Relaxed structures from a DFT study of interstitial H in amorphous In-Sn oxide (In:Sn = 9:1)

They can include metastable forms and reference structures, such as a clean host or a free molecule. Learned potentials proposed many of the starting structures, and made any amorphous part.

A periodic cell (HIn54O93Sn6, charge +1), relaxed in HSE06:
154
Lattice="12.6583 0 0 0 12.6583 0 0 0 12.6583" pbc="T T T"
O 2.445 0.015 0.135
O 6.54 9.197 0.1
O 9.688 3.51 0.175
O 10.102 9.287 0.151
O 3.12 3.281 0.348
O 3.704 9.977 0.295
O 11.231 6.416 0.367
In 8.265 10.347 0.383
Sn 5.113 3.114 0.541
O 8.905 12.254 0.783
O 3.851 6.368 0.94
O 7.177 3.008 0.989
In 4.296 11.96 1.032
In 11.129 0.42 1.075
O 5.226 1.184 1.075
In 9.411 7.471 1.086
In 7.317 0.886 1.171
In 1.995 1.741 1.315
In 2.234 5.005 1.307
In 11.927 9.521 1.393
In 2.7 8.229 1.485
O 1.341 9.93 1.603
O 1.042 6.728 1.866
O 6.623 6.871 1.95
O 6.022 11.239 2.016
O 11.716 4.102 2.096
O 11.666 11.388 2.147
In 9.484 3.671 2.22
In 6.084 9.085 2.2
O 8.34 9.06 2.167
O 0.318 1.062 2.389
O 5.003 4.081 2.403
O 9.623 5.867 2.441
Sn 11.851 6.113 2.402
O 10.123 1.647 2.519
O 2.987 0.148 2.569
O 1.765 3.407 2.633
O 11.143 8.053 2.609
In 1.022 11.747 2.723
In 4.746 6.21 2.857
O 4.243 8.359 2.915
O 6.964 1.127 3.244
In 7.942 6.227 3.638
In 12.342 2.61 3.691
In 6.203 2.965 3.699
O 8.039 4.082 3.694
O 2.857 5.84 3.748
In 6.431 11.91 3.984
In 9.704 0.531 4.241
In 8.724 9.604 4.16
O 8.438 11.622 4.231
O 6.563 9.571 4.291
In 2.809 3.872 4.424
O 12.245 6.183 4.428
O 6.051 6.218 4.471
In 3.29 0.379 4.59
O 4.249 2.333 4.569
O 1.648 11.779 4.643
O 10.753 3.785 4.737
O 0.665 8.708 4.714
O 11.636 0.905 4.939
O 8.996 7.581 4.866
In 11.324 8.052 4.853
In 1.835 7.059 5.049
O 10.554 9.96 5.005
O 0.968 3.385 5.22
O 4.782 11.683 5.176
O 8.509 1.625 5.471
In 8.909 3.626 5.663
In 5.183 9.003 5.657
O 6.388 3.592 5.835
In 1.357 10.217 5.867
O 3.142 8.589 5.973
In 12.165 4.626 6.095
O 3.947 5.01 6.116
Sn 5.909 5.532 6.32
O 3.232 0.972 6.618
O 8.091 5.437 6.563
In 4.953 2.34 6.655
O 1.186 6.099 6.811
O 6.21 7.508 6.832
O 12.413 11.292 6.78
Sn 11.809 0.683 6.907
In 8.802 7.46 7.009
O 10.932 8.031 7.02
In 10.559 10.314 7.087
O 6.154 0.727 7.186
O 10.017 12.479 7.209
O 11.838 2.654 7.322
In 8.241 0.979 7.414
O 8.602 9.591 7.394
In 4.503 11.981 7.352
O 4.963 9.944 7.532
O 2.519 10.981 7.533
O 8.968 2.99 7.761
H 0.488 3.309 7.905
In 2.849 5.202 7.859
O 11.238 5.323 7.854
O 1.063 8.912 8.048
Sn 3.132 9.092 8.074
O 3.952 3.186 8.245
O 1.36 3.628 8.292
In 12.424 7.109 8.271
O 0.51 0.543 8.43
In 2.354 1.696 8.365
O 5.846 5.29 8.424
O 3.727 7.205 8.485
In 7.819 4.543 8.576
In 0.69 11.003 8.718
O 8.12 6.876 8.946
In 10.736 3.405 8.964
In 5.964 7.431 8.97
In 7.812 10.446 9.04
O 4.142 0.427 9.145
O 11.328 10.467 9.155
O 7.782 12.527 9.219
O 6.862 2.971 9.724
O 6.362 9.315 9.75
O 10.656 1.421 9.89
O 0.965 6.51 9.914
In 4.959 3.873 10.001
O 3.193 5.022 10.054
O 3.214 9.387 10.126
In 6.131 0.849 10.248
O 9.146 4.534 10.204
O 11.014 7.818 10.346
O 1.765 1.949 10.435
O 11.966 3.931 10.504
In 1.353 4.098 10.48
In 9.423 6.566 10.544
In 3.04 7.116 10.56
O 1.335 11.705 10.57
In 12.546 0.805 10.676
In 9.35 0.139 10.847
O 8.923 10.605 10.832
In 3.27 0.522 11.021
O 5.106 7.339 10.972
Sn 10.877 9.903 10.988
O 4.757 2.156 11.245
In 5.08 9.763 11.303
O 5.128 11.916 11.471
O 7.754 1.222 11.632
In 7.963 3.389 11.664
O 11.161 11.964 11.684
In 0.087 7.045 11.757
O 5.919 4.575 11.901
In 1.87 10.171 11.899
O 12.552 9.37 11.963
O 8.239 6.732 12.195
O 1.993 7.916 12.15
O 0.876 4.941 12.357
O 12.333 1.748 12.569
In 11.697 3.791 12.557
In 6.154 6.599 12.574

A periodic cell (HIn54O93Sn6, charge +1), relaxed in r2SCAN:
154
Lattice="12.6583 0 0 0 12.6583 0 0 0 12.6583" pbc="T T T"
O 9.73 3.433 0.077
O 9.975 9.313 0.081
O 6.442 8.898 0.156
In 7.952 10.424 0.176
O 11.149 6.382 0.265
O 3.721 10.074 0.259
O 3.165 3.265 0.482
Sn 5.155 3.107 0.687
O 8.936 12.186 0.683
O 3.892 6.369 0.953
In 4.384 12.011 1.027
In 11.117 0.404 1.058
O 5.417 1.177 1.094
In 9.293 7.532 1.063
In 7.541 0.961 1.245
In 1.9 1.703 1.24
O 7.285 3.111 1.159
In 11.833 9.578 1.285
In 2.238 5.001 1.376
In 2.721 8.298 1.499
O 1.298 9.979 1.528
O 0.952 6.768 1.681
O 6.66 6.809 2.017
In 9.351 3.681 2.081
O 11.648 4.047 2.089
O 8.291 9.138 2.138
O 5.965 11.156 2.131
O 11.593 11.373 2.199
O 9.824 1.577 2.335
Sn 11.771 6.079 2.312
In 6.081 9.026 2.268
O 0.233 1.05 2.396
O 9.596 5.869 2.387
O 2.942 0.123 2.543
O 11.072 8.068 2.486
O 5.008 4.002 2.594
O 1.674 3.357 2.705
In 0.963 11.733 2.753
In 4.757 6.174 2.886
O 4.196 8.334 2.997
O 7.06 1.036 3.327
O 2.783 5.766 3.617
In 7.965 6.186 3.685
In 12.446 2.646 3.766
O 8.165 4.063 3.808
In 6.34 2.891 3.864
In 8.716 9.604 4.131
In 6.382 11.843 4.082
In 9.517 0.6 4.163
O 12.317 6.242 4.284
O 6.573 9.496 4.345
In 2.933 3.792 4.391
O 6.056 6.202 4.49
O 8.396 11.595 4.471
In 3.26 0.329 4.625
O 4.31 2.189 4.615
In 11.329 8.039 4.642
O 0.655 8.773 4.564
O 1.541 11.854 4.694
O 11.503 0.92 4.835
O 11.072 3.88 4.899
In 1.768 7.051 4.912
O 9.058 7.561 4.871
O 10.544 9.854 5.057
O 4.676 11.519 5.221
O 1.242 3.085 5.445
O 8.512 1.778 5.489
In 5.088 9.048 5.647
In 9.193 3.711 5.734
In 1.325 10.2 5.843
O 6.334 3.539 5.936
O 3.917 5.015 6.035
O 3.053 8.581 5.963
Sn 5.895 5.49 6.316
In 12.485 4.409 6.442
O 8.084 5.434 6.528
O 3.169 0.903 6.744
In 4.891 2.276 6.741
O 1.183 6.194 6.728
O 12.317 11.23 6.712
Sn 11.692 0.611 6.799
O 6.213 7.509 6.815
In 8.53 7.525 6.97
O 6.116 0.622 7.052
In 10.411 10.377 7.093
O 9.891 12.479 7.17
O 11.768 2.535 7.337
O 8.436 9.661 7.337
In 8.16 1.057 7.416
O 10.699 8.118 7.464
O 2.456 10.951 7.539
In 4.454 11.938 7.465
O 4.921 9.872 7.583
O 8.978 3.031 7.787
In 1.805 2.066 7.895
In 2.935 5.236 7.85
O 11.25 5.34 7.906
O 0.988 8.878 8.073
Sn 3.069 9.07 8.09
O 1.249 4.04 8.207
O 0.408 0.491 8.322
O 3.816 3.102 8.283
In 12.521 7.018 8.308
O 5.746 5.266 8.383
H 10.547 8.196 8.448
O 3.687 7.189 8.479
In 7.779 4.566 8.578
In 0.614 11.006 8.681
In 10.732 3.398 8.995
O 8.051 6.825 8.953
In 5.928 7.41 8.966
In 7.673 10.562 9.001
O 11.252 10.583 9.141
O 7.784 12.632 9.243
O 4.502 12.473 9.513
O 6.841 3.027 9.739
O 6.407 9.258 9.782
O 10.618 1.442 9.934
In 4.914 3.777 10.035
O 0.97 6.538 10.041
O 1.627 2.044 10.149
O 3.242 5.025 10.125
O 10.842 7.937 10.133
O 3.205 9.386 10.137
O 9.158 4.539 10.184
In 1.308 4.216 10.37
O 11.942 3.974 10.524
O 1.315 11.763 10.522
In 6.18 0.657 10.556
In 12.5 0.815 10.615
In 9.423 6.551 10.559
In 3.06 7.102 10.599
In 3.077 0.691 10.73
O 8.873 10.646 10.759
In 9.335 0.148 10.91
O 5.105 7.29 10.947
Sn 10.799 9.896 10.946
O 4.709 2.045 11.253
In 5.107 9.706 11.319
O 7.818 1.356 11.717
In 7.945 3.489 11.655
O 11.197 11.969 11.704
O 12.518 9.328 11.891
In 1.862 10.226 11.873
O 6.096 11.563 11.866
O 5.896 4.509 11.993
In 0.209 7.016 11.969
O 8.212 6.576 12.21
O 2.073 7.997 12.182
O 0.932 4.884 12.382
O 2.644 0.102 12.641
O 12.498 1.721 12.569
In 11.74 3.75 12.559
In 6.121 6.608 12.611

A periodic cell (HIn54O93Sn6, charge +1), relaxed in HSE06:
154
Lattice="12.6583 0 0 0 12.6583 0 0 0 12.6583" pbc="T T T"
O 2.646 0.149 0.009
O 9.725 3.501 0.077
O 9.981 9.341 0.095
O 6.443 8.912 0.157
O 3.707 10.111 0.209
In 7.958 10.43 0.172
O 11.168 6.416 0.277
O 3.188 3.25 0.482
Sn 5.173 3.107 0.678
O 8.911 12.175 0.75
O 5.42 1.164 1.036
O 3.859 6.349 0.966
In 4.36 12.014 1.04
In 11.091 0.395 1.058
O 7.295 3.084 1.118
In 9.318 7.553 1.06
In 7.525 0.956 1.237
In 1.942 1.717 1.293
In 2.24 4.988 1.343
In 11.85 9.59 1.274
In 2.704 8.278 1.486
O 1.309 9.967 1.536
O 0.961 6.747 1.67
O 6.63 6.805 2.01
In 9.356 3.69 2.077
O 11.644 4.065 2.085
O 5.918 11.145 2.136
O 8.279 9.114 2.154
O 11.64 11.389 2.17
Sn 11.774 6.09 2.3
In 6.075 9.026 2.262
O 0.268 1.072 2.414
O 9.851 1.593 2.352
O 9.592 5.89 2.378
O 11.094 8.087 2.473
O 2.959 0.138 2.56
O 5.04 4.004 2.564
O 1.689 3.397 2.686
In 0.988 11.746 2.736
In 4.744 6.175 2.881
O 4.193 8.331 2.941
O 7.007 1.06 3.31
O 2.797 5.793 3.671
In 7.955 6.19 3.661
In 12.428 2.656 3.763
O 8.165 4.068 3.79
In 6.325 2.912 3.858
In 8.687 9.603 4.139
In 6.377 11.856 4.052
In 9.533 0.601 4.165
O 12.296 6.268 4.259
O 6.547 9.508 4.347
In 2.899 3.819 4.403
O 8.391 11.605 4.394
O 6.055 6.176 4.48
In 3.265 0.338 4.641
O 4.267 2.221 4.622
In 11.315 8.052 4.615
O 0.637 8.762 4.641
O 1.581 11.819 4.666
O 11.501 0.916 4.855
O 11.058 3.876 4.915
In 1.755 7.057 4.941
O 9.025 7.559 4.868
O 10.502 9.831 5.083
O 4.709 11.586 5.237
O 1.197 3.115 5.391
O 8.523 1.762 5.488
In 9.178 3.699 5.727
In 5.103 9.054 5.678
O 6.334 3.541 5.913
In 1.323 10.217 5.858
O 3.069 8.592 5.967
O 3.938 4.978 6.064
Sn 5.906 5.486 6.309
In 12.479 4.373 6.461
O 8.084 5.427 6.535
In 4.885 2.301 6.728
O 1.194 6.169 6.737
O 12.313 11.238 6.72
Sn 11.678 0.614 6.815
O 3.171 0.912 6.755
O 6.209 7.504 6.811
In 8.533 7.521 6.967
O 6.102 0.671 7.109
In 10.422 10.367 7.113
O 9.888 12.468 7.174
O 11.727 2.528 7.338
In 8.156 1.051 7.411
O 8.455 9.647 7.365
O 10.705 8.101 7.493
O 2.449 10.953 7.548
In 4.458 11.963 7.483
O 4.903 9.902 7.577
O 8.959 3.027 7.785
In 2.947 5.221 7.854
O 11.296 5.325 7.928
In 1.851 2.029 7.966
O 1 8.877 8.084
Sn 3.069 9.075 8.086
O 1.28 3.997 8.194
O 0.411 0.5 8.315
O 3.843 3.086 8.304
In 12.542 7.015 8.288
O 5.756 5.266 8.366
O 3.683 7.192 8.475
H 10.555 8.184 8.473
In 7.787 4.575 8.578
In 0.616 11.019 8.686
O 8.037 6.827 8.942
In 10.722 3.391 8.995
In 5.919 7.394 8.963
In 7.677 10.533 9.02
O 11.268 10.575 9.15
O 7.772 12.602 9.228
O 4.487 12.472 9.537
O 6.863 3.085 9.773
O 6.373 9.25 9.757
O 10.629 1.415 9.898
In 4.925 3.782 10.043
O 0.956 6.527 10.042
O 3.237 5.02 10.111
O 10.795 7.96 10.149
O 3.208 9.367 10.127
O 1.637 2.028 10.175
O 9.176 4.561 10.173
In 1.299 4.218 10.353
O 11.964 3.865 10.526
In 9.391 6.571 10.55
O 1.303 11.757 10.536
In 6.186 0.622 10.571
In 12.494 0.819 10.634
In 3.066 7.097 10.582
In 9.342 0.134 10.849
In 3.097 0.706 10.77
O 8.877 10.639 10.758
O 5.106 7.271 10.949
Sn 10.8 9.897 10.952
O 4.742 2.044 11.232
In 5.116 9.706 11.319
In 7.96 3.466 11.642
O 7.852 1.329 11.689
O 11.161 11.963 11.696
In 1.863 10.191 11.833
O 6.136 11.537 11.845
O 12.518 9.324 11.892
O 5.894 4.517 12.008
In 0.221 7.004 11.974
O 8.217 6.632 12.21
O 2.078 7.983 12.165
O 0.919 4.865 12.366
O 12.428 1.691 12.582
In 11.742 3.722 12.562
In 6.137 6.61 12.607

A periodic cell (HIn54O93Sn6, charge +1), relaxed in r2SCAN:
154
Lattice="12.6583 0 0 0 12.6583 0 0 0 12.6583" pbc="T T T"
O 9.762 3.462 0.065
O 10.02 9.313 0.115
O 6.447 8.916 0.156
In 7.982 10.409 0.216
O 11.187 6.401 0.342
O 3.715 10.053 0.278
O 3.122 3.264 0.416
Sn 5.122 3.109 0.618
O 8.926 12.179 0.741
O 3.85 6.373 0.926
In 11.12 0.401 1.046
In 4.396 12.002 1.023
O 5.385 1.199 1.119
O 7.291 3.102 1.115
In 9.34 7.518 1.08
In 7.505 0.945 1.234
In 1.906 1.696 1.244
In 2.211 5.006 1.322
In 11.859 9.545 1.383
In 2.688 8.279 1.488
O 1.308 9.982 1.589
O 0.99 6.748 1.802
O 6.635 6.809 1.997
In 9.339 3.684 2.064
O 8.289 9.109 2.127
O 5.984 11.166 2.119
O 11.646 4.061 2.159
O 11.598 11.389 2.199
O 9.876 1.605 2.342
In 6.067 9.032 2.27
O 0.25 1.06 2.416
O 9.594 5.854 2.405
Sn 11.797 6.105 2.392
O 2.945 0.119 2.546
O 4.981 4.02 2.508
O 11.086 8.053 2.597
O 1.689 3.377 2.674
In 0.953 11.745 2.795
In 4.738 6.182 2.855
O 4.184 8.331 2.974
O 7.053 1.066 3.322
O 2.814 5.784 3.671
In 7.937 6.216 3.658
In 12.434 2.66 3.756
In 6.272 2.915 3.776
O 8.113 4.069 3.76
In 9.558 0.559 4.125
In 8.745 9.597 4.11
In 6.392 11.856 4.069
O 6.577 9.508 4.335
In 2.9 3.818 4.391
O 12.309 6.173 4.403
O 8.394 11.592 4.403
O 6.032 6.178 4.473
In 3.282 0.343 4.613
O 4.296 2.236 4.6
O 0.662 8.772 4.588
O 1.548 11.884 4.734
O 11.544 0.864 4.815
In 1.817 7.097 4.921
O 9.017 7.563 4.851
In 11.333 8.02 4.857
O 10.562 9.93 4.992
O 11 3.739 5.1
O 4.697 11.55 5.224
O 1.152 3.204 5.398
O 8.585 1.701 5.5
In 8.978 3.703 5.704
In 5.143 9.05 5.686
In 1.408 10.191 5.846
O 6.38 3.562 5.881
O 3.09 8.624 5.986
O 3.925 4.981 6.082
H 11.213 2.805 6.305
Sn 5.892 5.513 6.319
In 12.531 4.673 6.361
O 8.071 5.453 6.555
Sn 11.712 0.436 6.749
O 3.21 0.937 6.713
In 4.937 2.314 6.721
O 12.374 11.139 6.744
O 1.214 6.316 6.782
O 6.204 7.505 6.821
In 8.707 7.471 6.99
O 10.883 8.004 7.035
O 6.149 0.656 7.059
In 10.484 10.215 7.098
O 11.578 2.433 7.178
O 9.913 12.345 7.165
In 8.223 0.994 7.416
O 8.504 9.568 7.384
In 4.495 11.968 7.456
O 4.964 9.903 7.61
O 2.499 10.994 7.558
O 8.926 3.027 7.781
In 1.897 2.066 7.911
In 2.894 5.296 7.857
O 11.266 5.305 7.952
O 1.222 4.011 8.127
Sn 3.101 9.112 8.132
O 1.033 8.934 8.155
O 0.41 0.553 8.256
O 3.854 3.103 8.283
O 5.766 5.275 8.398
In 12.362 7.191 8.365
O 3.703 7.226 8.507
In 7.781 4.578 8.608
In 0.651 11.036 8.717
In 10.697 3.418 8.959
O 8.091 6.836 8.958
In 5.944 7.427 8.96
In 7.729 10.513 9.007
O 11.292 10.494 9.152
O 7.787 12.588 9.235
O 4.509 12.52 9.499
O 10.583 1.393 9.78
O 6.856 3.045 9.776
O 6.435 9.251 9.812
In 4.916 3.801 10.026
O 0.947 6.507 9.97
O 1.687 2.06 10.12
O 3.224 5.038 10.096
O 9.203 4.556 10.19
O 3.222 9.429 10.177
In 1.279 4.253 10.313
O 11.045 7.834 10.306
In 6.19 0.658 10.545
O 12.012 3.599 10.513
In 9.44 6.588 10.55
O 1.301 11.834 10.533
In 12.481 0.974 10.589
In 3.045 7.113 10.618
In 3.087 0.691 10.747
O 8.897 10.626 10.787
In 9.34 0.147 10.86
O 5.099 7.294 10.943
Sn 10.84 9.937 10.993
O 4.732 2.064 11.266
In 5.113 9.72 11.329
O 7.842 1.338 11.706
In 7.961 3.483 11.657
O 11.18 12.034 11.68
In 0.098 7.098 11.839
In 1.869 10.294 11.907
O 6.056 11.595 11.882
O 5.891 4.538 11.977
O 12.543 9.433 11.957
O 8.24 6.605 12.205
O 1.994 7.985 12.168
O 0.875 4.942 12.326
O 2.651 0.072 12.648
O 12.519 1.727 12.603
In 11.771 3.767 12.59
In 6.143 6.629 12.591

A periodic cell (HIn54O93Sn6, charge +1), relaxed in HSE06:
154
Lattice="12.6583 0 0 0 12.6583 0 0 0 12.6583" pbc="T T T"
O 2.613 0.132 0.008
O 9.735 3.566 0.075
O 6.504 9.03 0.144
O 10.08 9.299 0.15
O 3.683 10.027 0.261
In 8.159 10.328 0.33
O 3.155 3.278 0.429
O 11.235 6.419 0.384
Sn 5.149 3.135 0.613
O 8.891 12.177 0.81
O 3.838 6.364 0.943
In 4.391 12.01 0.948
In 11.114 0.406 1.05
O 7.297 3.054 1.065
In 9.41 7.486 1.098
In 7.421 0.908 1.209
O 5.336 1.231 1.155
In 2.021 1.723 1.334
In 2.219 5.005 1.294
In 11.914 9.527 1.402
In 2.696 8.262 1.474
O 1.327 9.946 1.619
O 1.03 6.719 1.856
O 6.62 6.835 1.98
In 9.342 3.675 2.072
O 5.973 11.189 2.09
O 11.659 11.398 2.143
O 11.659 4.068 2.16
In 6.064 9.06 2.248
O 8.317 9.061 2.165
O 0.308 1.088 2.394
O 9.954 1.631 2.376
O 9.601 5.849 2.425
Sn 11.837 6.094 2.409
O 2.978 0.123 2.546
O 5.045 4.048 2.483
O 11.127 8.041 2.607
O 1.73 3.417 2.673
In 1 11.76 2.745
In 4.739 6.195 2.854
O 4.207 8.338 2.929
O 7.05 1.089 3.308
In 7.931 6.212 3.641
In 12.407 2.651 3.737
In 6.255 2.921 3.779
O 8.108 4.064 3.752
O 2.861 5.817 3.754
In 6.387 11.875 4.027
In 9.552 0.567 4.117
In 8.709 9.585 4.153
O 6.548 9.525 4.327
O 8.388 11.594 4.337
In 2.874 3.849 4.42
O 12.289 6.172 4.42
O 6.042 6.165 4.472
In 3.282 0.367 4.606
O 4.27 2.274 4.599
O 0.645 8.753 4.654
O 1.579 11.86 4.685
O 11.535 0.848 4.822
O 8.986 7.55 4.867
In 11.321 8.012 4.86
In 1.814 7.103 4.954
O 10.526 9.901 5.014
O 10.974 3.716 5.105
O 4.722 11.628 5.211
O 1.102 3.242 5.341
O 8.59 1.685 5.504
In 8.965 3.687 5.702
In 5.155 9.031 5.7
In 1.412 10.21 5.832
O 6.372 3.56 5.878
O 3.101 8.627 5.982
O 3.945 4.951 6.131
H 11.201 2.787 6.312
In 12.516 4.657 6.344
Sn 5.897 5.508 6.321
O 8.068 5.432 6.576
Sn 11.709 0.429 6.75
O 3.188 0.964 6.691
In 4.92 2.33 6.724
O 12.371 11.136 6.737
O 1.22 6.285 6.791
O 6.179 7.49 6.83
In 8.736 7.444 7.003
O 10.892 7.987 7.04
O 6.143 0.693 7.086
In 10.495 10.201 7.107
O 11.562 2.414 7.18
O 9.921 12.337 7.187
In 8.215 0.972 7.402
O 8.531 9.54 7.416
In 4.479 11.993 7.425
O 2.488 10.984 7.542
O 4.936 9.934 7.577
O 8.922 3.001 7.788
In 2.888 5.279 7.872
O 11.277 5.293 7.924
In 1.925 2.027 7.985
O 1.239 3.969 8.127
Sn 3.103 9.11 8.117
O 0.411 0.533 8.248
O 1.046 8.922 8.162
O 3.861 3.094 8.307
In 12.388 7.164 8.337
O 5.786 5.269 8.41
O 3.708 7.228 8.512
In 7.766 4.54 8.602
In 0.653 11.02 8.701
In 10.7 3.409 8.954
O 8.087 6.847 8.955
In 5.948 7.417 8.97
In 7.763 10.468 9.038
O 11.3 10.465 9.158
O 7.788 12.544 9.226
O 4.434 0.06 9.389
O 10.622 1.408 9.823
O 6.838 3.006 9.778
O 6.373 9.279 9.771
In 4.914 3.815 10.033
O 0.949 6.509 9.952
O 3.211 5.038 10.095
O 1.637 2.044 10.166
O 9.152 4.549 10.177
O 3.224 9.415 10.162
In 1.252 4.254 10.304
O 11.026 7.817 10.341
In 6.161 0.717 10.458
O 11.942 3.803 10.508
In 9.425 6.568 10.534
O 1.29 11.793 10.535
In 12.486 0.871 10.622
In 3.063 7.109 10.61
In 9.341 0.127 10.812
In 3.108 0.732 10.799
O 8.9 10.589 10.825
O 5.116 7.303 10.967
Sn 10.86 9.917 11
O 4.74 2.111 11.287
In 5.12 9.755 11.334
In 7.967 3.425 11.645
O 7.839 1.276 11.678
O 11.136 11.986 11.668
In 0.09 7.068 11.804
In 1.879 10.217 11.846
O 5.703 11.746 11.79
O 5.926 4.556 11.97
O 12.556 9.412 11.961
O 8.266 6.702 12.203
O 1.987 7.938 12.155
O 0.873 4.923 12.326
O 12.37 1.714 12.564
In 11.754 3.757 12.579
In 6.186 6.634 12.585

A periodic cell (HIn54O93Sn6, charge -1), relaxed in r2SCAN:
154
Lattice="12.6583 0 0 0 12.6583 0 0 0 12.6583" pbc="T T T"
O 9.734 3.433 0.075
O 9.985 9.3 0.09
O 6.467 8.914 0.21
In 8.006 10.403 0.207
O 11.173 6.407 0.319
O 3.719 10.056 0.313
O 3.129 3.237 0.377
Sn 5.119 3.09 0.608
O 8.924 12.143 0.916
In 11.077 0.371 1.046
O 7.265 3.001 1.043
O 3.861 6.333 0.952
In 7.395 0.846 1.124
O 5.311 1.159 1.133
In 9.326 7.506 1.083
In 4.314 11.973 1.091
In 1.851 1.673 1.204
In 2.219 4.978 1.326
In 11.849 9.498 1.344
In 2.645 8.208 1.544
O 1.295 9.935 1.582
O 0.981 6.717 1.792
O 6.64 6.774 2.004
In 9.335 3.675 2.078
O 11.651 4.066 2.059
O 8.299 9.095 2.158
O 5.92 11.13 2.156
O 11.574 11.33 2.162
In 6.062 8.983 2.316
O 0.212 0.978 2.371
O 9.57 5.838 2.385
Sn 11.789 6.079 2.403
O 2.872 0.051 2.544
O 10.073 1.684 2.455
O 5.042 3.978 2.488
O 1.649 3.314 2.567
O 11.091 8.038 2.586
In 0.906 11.685 2.803
In 4.75 6.106 2.899
O 4.161 8.267 2.991
O 7.168 0.991 3.239
In 12.179 2.533 3.67
O 8.051 4.05 3.738
O 2.83 5.64 3.677
In 7.968 6.203 3.689
In 6.286 2.823 3.785
In 9.403 0.61 4.127
In 8.812 9.576 4.125
In 6.424 11.819 4.064
In 2.747 3.6 4.312
O 6.615 9.512 4.348
O 4.366 2.003 4.437
O 12.169 6.085 4.388
O 6.079 6.377 4.49
In 3.276 0.214 4.613
O 8.403 11.558 4.569
O 0.838 8.567 4.699
O 1.581 11.718 4.714
O 11.388 0.81 4.846
O 10.836 3.788 4.813
O 9.053 7.556 4.88
In 11.451 7.97 4.885
O 10.663 9.889 4.957
O 0.912 3.057 5.218
In 2.239 7.041 5.154
O 4.772 11.535 5.294
O 8.319 1.756 5.463
In 9.023 3.688 5.697
O 6.109 3.733 5.792
In 5.284 9.151 5.832
In 1.368 10.108 5.933
H 3.27 3.724 6.021
O 3.228 8.782 6.093
In 12.361 4.518 6.221
O 3.927 5.966 6.212
Sn 5.901 5.687 6.331
O 8.062 5.43 6.543
In 4.755 2.395 6.614
O 3.095 0.964 6.694
O 12.363 11.243 6.736
Sn 11.651 0.608 6.808
O 1.137 6.235 6.755
O 6.378 7.625 6.933
In 8.779 7.463 7.021
O 10.93 8.063 7.049
O 6.027 0.822 7.147
In 10.503 10.292 7.051
O 9.876 12.445 7.237
O 11.796 2.552 7.271
In 8.118 1.03 7.396
O 8.552 9.595 7.367
In 4.46 12.072 7.499
O 2.53 11.047 7.614
O 5.088 10.048 7.745
O 8.949 2.996 7.756
O 11.18 5.333 7.822
In 1.745 2.111 7.875
In 2.899 5.314 7.871
O 1.087 8.965 8.082
O 1.228 4.068 8.165
Sn 3.184 9.202 8.211
O 0.376 0.518 8.344
O 3.826 3.16 8.307
In 12.421 7.118 8.26
O 5.797 5.295 8.418
In 7.792 4.55 8.581
O 3.747 7.324 8.624
In 0.64 11.047 8.704
In 10.767 3.436 8.9
O 8.152 6.811 8.977
In 7.661 10.475 8.96
In 5.993 7.394 9.052
O 11.284 10.52 9.147
O 7.738 12.554 9.177
O 4.481 12.499 9.567
O 10.643 1.476 9.85
O 6.861 2.994 9.753
O 0.973 6.565 9.938
O 6.506 9.197 9.926
In 4.93 3.802 10.013
O 1.627 2.085 10.143
O 3.242 5.062 10.122
O 9.176 4.501 10.173
In 1.285 4.27 10.321
O 11.031 7.822 10.309
O 3.246 9.502 10.251
In 6.193 0.643 10.521
O 11.917 3.997 10.499
In 12.501 0.859 10.613
In 9.488 6.506 10.576
O 1.287 11.804 10.555
In 9.37 0.117 10.699
In 3.059 7.118 10.659
O 8.894 10.634 10.743
In 3.072 0.749 10.755
O 5.105 7.303 11.019
Sn 10.816 9.879 10.955
O 4.759 2.057 11.265
In 5.141 9.722 11.394
In 7.969 3.418 11.629
O 7.895 1.252 11.655
O 11.136 12.021 11.683
In 0.096 7.069 11.81
O 12.527 9.421 11.932
In 1.875 10.268 11.925
O 6.15 11.59 11.906
O 5.904 4.519 11.955
O 8.24 6.596 12.2
O 1.99 7.985 12.19
O 0.91 4.958 12.321
O 2.627 0.075 12.633
O 12.494 1.747 12.565
In 11.745 3.794 12.552
In 6.149 6.588 12.627
